Relaxed surfaces of GaAlO3 (Pna21)

Miller indices refer to the conventional cell with roughly a = 5.0 Å, b = 8.6 Å, c = 9.3 Å. A slab's termination, or an adsorbate's site, needn't be the most stable one. Unless it was free, the lattice is the bulk crystal's, which may come from another functional.

A (011) slab (16 Al, 16 Ga and 48 O atoms), relaxed in r2SCAN with the first 34 atoms held:
80
Lattice="4.9313 0 0 0 12.5011 0 0 0 26.005" pbc="T T F"
Ga 3.402 5.201 10.676
Ga 3.995 11.452 10.676
O 2.51 3.371 10.776
O 4.887 9.621 10.776
O 3.241 0.573 11.27
Ga 4.08 2.242 11.329
O 4.156 6.824 11.27
Ga 3.317 8.492 11.329
Ga 1.529 0.125 11.943
O 4.815 4.249 11.878
Ga 0.936 6.376 11.943
O 2.582 10.5 11.878
O 0.773 1.812 12.183
O 1.692 8.063 12.183
Al 1.547 3.416 12.506
Al 0.919 9.667 12.506
O 2.349 5.106 12.802
O 0.117 11.357 12.802
O 3.176 2.68 13.203
O 4.221 8.931 13.203
Al 4.012 4.418 13.586
Al 3.384 10.668 13.586
O 0.044 6.14 13.76
O 2.422 12.39 13.76
Al 3.31 1.318 14.347
O 0.71 3.668 14.267
Al 4.087 7.569 14.347
O 1.756 9.919 14.267
O 0.032 1.024 14.837
Ga 1.615 5.504 14.845
O 2.434 7.274 14.837
Ga 0.851 11.754 14.845
O 3.239 4.62 15.21
O 4.158 10.871 15.21
O 3.931 3.281 7.004
O 3.466 9.531 7.004
O 4.768 0.248 7.479
O 2.629 6.499 7.479
Al 3.268 4.742 7.638
Al 4.129 10.993 7.638
Al 4 1.819 7.929
Al 3.397 8.069 7.929
O 1.685 4.276 8.243
O 0.781 10.527 8.243
O 2.303 1.492 8.481
O 0.162 7.742 8.481
Ga 1.008 6.035 8.66
Ga 1.458 12.286 8.66
O 4.279 5.151 9.044
O 3.118 11.401 9.044
Al 1.525 2.886 9.269
Al 0.94 9.136 9.269
O 4.815 2.317 9.53
O 2.582 8.568 9.53
O 1.741 5.965 10.36
O 0.724 12.216 10.36
Al 0.893 2.406 15.47
Al 1.573 8.656 15.47
O 2.526 1.86 15.815
O 4.871 8.11 15.815
O 0.742 5.534 16.563
O 1.723 11.784 16.563
Ga 3.975 4.8 16.922
Ga 3.422 11.05 16.922
O 0.175 2.844 17.023
O 2.291 9.095 17.023
Ga 3.405 1.813 17.491
Ga 3.992 8.064 17.491
O 4.194 0.147 17.765
O 3.203 6.398 17.765
O 2.946 3.608 17.927
O 4.451 9.859 17.927
Ga 1.407 6.112 18.265
Ga 1.058 12.363 18.265
Al 1.301 3.227 18.419
Al 1.165 9.477 18.419
O 1.798 1.51 18.675
O 0.668 7.76 18.675
O 0.734 4.678 19.145
O 1.732 10.928 19.145

A (010) slab (16 Al, 16 Ga and 48 O atoms), relaxed in r2SCAN:
80
Lattice="4.9313 0 0 0 9.1639 0 0 0 31.1269" pbc="T T F"
O 4.599 8.145 6.748
O 2.273 1.175 6.915
Ga 0.997 0.023 7.341
Ga 3.76 7.429 8.142
Al 3.154 1.896 8.192
O 4.842 1.376 8.423
O 2.879 3.686 8.402
O 1.941 7.76 8.365
O 4.855 5.665 8.585
Al 1.419 4.632 8.749
O 2.427 1.278 9.755
O 4.341 8.064 9.8
Al 0.758 1.805 9.902
O 0.531 3.568 9.876
Al 3.91 4.64 9.889
O 2.311 5.651 9.934
Ga 1.074 7.184 10.002
Ga 3.346 0.039 10.95
O 3.155 3.673 11.248
O 0.03 5.77 11.24
O 1.767 8.273 11.339
O 4.876 1.203 11.368
Ga 1.589 4.619 11.701
Ga 3.952 2.612 12.558
Al 4.098 6.45 12.631
Al 0.94 0.068 12.669
O 4.255 8.219 12.691
O 2.584 1.109 12.794
O 0.726 3.398 12.781
O 2.441 5.91 12.825
O 0.12 1.105 14.046
Al 3.404 0.067 14.149
O 3.211 3.41 14.111
O 4.902 5.895 14.107
O 1.771 8.227 14.153
Ga 1.501 2.61 14.311
Al 1.617 6.46 14.285
Ga 4.065 4.585 15.29
O 2.423 1.211 15.458
O 4.175 8.275 15.488
O 0.756 3.693 15.638
O 2.508 5.793 15.669
Ga 0.867 0.003 15.836
Al 3.314 1.878 16.842
Ga 3.43 7.192 16.816
O 0.029 1.313 17.019
O 3.161 3.645 16.974
Al 1.527 4.649 16.978
O 1.721 7.992 17.016
O 4.811 5.687 17.081
O 2.491 1.328 18.302
O 2.347 5.691 18.333
O 4.205 7.98 18.346
O 0.676 3.637 18.436
Al 0.833 1.868 18.496
Al 3.991 4.65 18.458
Ga 0.979 7.194 18.569
Ga 3.343 0.037 19.426
O 3.165 3.691 19.787
O 0.055 5.785 19.759
O 4.902 1.188 19.887
O 1.776 8.255 19.879
Ga 1.585 4.621 20.177
Ga 3.857 2.602 21.125
Al 1.021 0.058 21.238
O 2.62 1.069 21.193
Al 4.173 6.387 21.224
O 0.59 3.482 21.327
O 4.4 8.15 21.251
O 2.504 5.86 21.372
Al 3.512 0.05 22.377
O 0.077 1.083 22.542
O 0.09 5.958 22.704
O 2.052 8.268 22.725
O 2.99 3.178 22.762
Al 1.777 6.478 22.935
Ga 1.171 2.848 22.985
Ga 3.934 4.605 23.786
O 2.659 5.757 24.212
O 0.332 3.563 24.379

A (102) slab (32 Al, 32 Ga and 96 O atoms), relaxed in r2SCAN with the first 65 atoms held:
160
Lattice="8.5029 0 0 0 13.4629 0 0 0 28.0477" pbc="T T F"
Ga 4.524 11.784 11.211
O 0.061 13.01 11.294
O 2.852 13.096 11.293
Al 5.563 8.712 11.537
O 5.702 13.204 11.506
O 4.313 5.605 11.92
O 7.103 5.598 12.005
O 1.45 5.803 12.129
Ga 2.989 6.89 12.191
Al 7.113 3.715 12.371
Ga 3.979 3.806 12.369
O 1.471 1.712 12.535
O 7.032 8.491 12.492
O 4.342 1.836 12.556
O 4.161 8.503 12.616
O 1.496 8.692 12.584
Ga 7.241 13.187 12.595
Al 2.939 0.744 12.686
O 7.007 1.79 12.743
Al 2.862 9.987 12.799
Ga 8.231 9.978 12.889
O 4.19 11.204 12.972
O 1.4 11.289 12.971
Al 7.191 6.906 13.216
O 7.053 11.398 13.184
O 8.442 3.799 13.598
O 5.651 3.792 13.683
O 2.801 3.996 13.807
Ga 1.262 5.083 13.87
Al 5.641 1.909 14.05
Ga 0.272 2 14.048
O 8.412 0.03 14.235
O 5.722 6.684 14.17
O 2.781 13.369 14.213
O 0.09 6.696 14.295
O 2.756 6.886 14.263
Ga 5.514 11.38 14.273
Al 1.312 12.401 14.364
O 5.747 13.446 14.422
Al 1.389 8.18 14.477
Ga 4.524 8.172 14.568
O 2.852 9.483 14.65
O 0.061 9.398 14.651
Al 5.563 5.1 14.894
O 5.702 9.592 14.863
O 4.313 1.993 15.277
O 7.103 1.985 15.362
O 1.45 2.19 15.486
Ga 2.989 3.277 15.548
Al 7.113 0.103 15.728
Ga 3.979 0.193 15.726
O 7.032 4.878 15.848
O 1.496 5.08 15.941
O 1.471 11.563 15.892
O 4.342 11.686 15.913
O 4.161 4.89 15.973
Ga 7.241 9.574 15.951
Al 2.939 10.594 16.043
O 7.007 11.64 16.1
Al 2.862 6.374 16.155
Ga 8.231 6.365 16.246
O 4.19 7.591 16.329
O 1.4 7.677 16.328
O 7.053 7.785 16.541
Al 7.191 3.293 16.572
O 5.59 10.799 6.984
O 0.033 1.939 7.067
O 5.63 0.564 7.312
O 5.654 3.305 7.525
O 2.758 0.637 7.599
O 5.948 7.134 7.571
Al 5.667 9.185 7.571
Ga 4.233 1.834 7.821
Al 1.553 1.921 7.831
Ga 6.926 1.909 7.79
O 2.829 3.18 7.851
Ga 5.693 5.132 7.923
Al 5.585 12.284 7.901
O 4.095 8.988 8.342
O 7.017 9.108 8.716
O 1.452 9.461 8.742
O 4.108 5.51 8.878
O 7.074 12.086 8.935
Ga 2.911 10.46 8.975
O 4.1 12.019 9.044
O 1.267 5.182 9.06
Al 7.001 7.327 9.117
Al 2.736 4.362 9.179
Ga 3.933 7.371 9.175
O 6.802 5.47 9.342
O 1.451 12.305 9.329
Al 2.846 0.052 9.387
O 4.198 1.307 9.623
O 1.309 1.444 9.587
O 7.049 1.402 9.579
Ga 8.314 13.454 9.555
Al 7.225 10.526 9.767
O 8.395 7.311 10.185
O 5.535 7.389 10.338
Ga 1.148 8.65 10.365
O 2.71 7.584 10.466
Ga 0.374 5.46 10.609
O 5.714 10.29 10.738
O 2.777 3.534 10.776
Al 5.722 5.437 10.833
Ga 5.564 1.571 10.859
O 0.071 10.303 10.93
O 2.841 10.541 10.943
Al 1.275 2.59 11.006
O 8.397 3.637 11.014
O 5.663 3.58 11.109
Al 1.403 11.798 11.137
O 8.394 0.206 17.005
O 5.648 0.174 17.143
O 2.714 0.273 17.063
Ga 1.271 1.472 17.167
Ga 0.237 11.831 17.275
O 2.732 3.198 17.5
Al 5.607 11.776 17.483
O 0.104 3.095 17.596
Al 1.301 8.798 17.649
O 2.669 9.867 17.577
O 8.443 9.928 17.571
O 5.847 3.013 17.668
Al 1.431 4.545 17.79
Ga 5.51 7.838 17.804
O 5.757 9.948 17.773
Ga 4.512 4.502 18.029
O 2.823 5.851 18.026
O 0.022 5.697 18.08
O 5.644 5.952 18.416
Al 5.613 1.433 18.486
O 4.241 11.769 18.75
O 7.126 11.867 18.782
Ga 2.969 13.122 18.777
O 1.234 12.24 18.898
Al 7.161 10.01 18.95
O 1.423 1.438 19.196
O 1.413 8.03 19.182
O 4.116 8.194 19.203
O 6.889 8.247 19.22
Ga 3.628 10.018 19.216
O 4.03 1.14 19.292
Al 2.945 2.652 19.301
O 7.163 1.196 19.438
Ga 7.125 5.617 19.382
Ga 8.415 2.647 19.46
Al 2.847 6.963 19.489
O 1.555 3.888 19.623
Al 8.139 13.147 19.639
O 4.247 3.743 19.653
Ga 8.412 8.1 20.264
O 7.752 4.107 20.374
O 8.25 9.93 20.458
Al 0.872 5.173 20.666
O 2.692 10.421 20.719
Ga 1.105 11.208 20.721
O 2.261 6.152 20.888
O 8.074 6.431 20.853
O 0.176 12.666 21.21
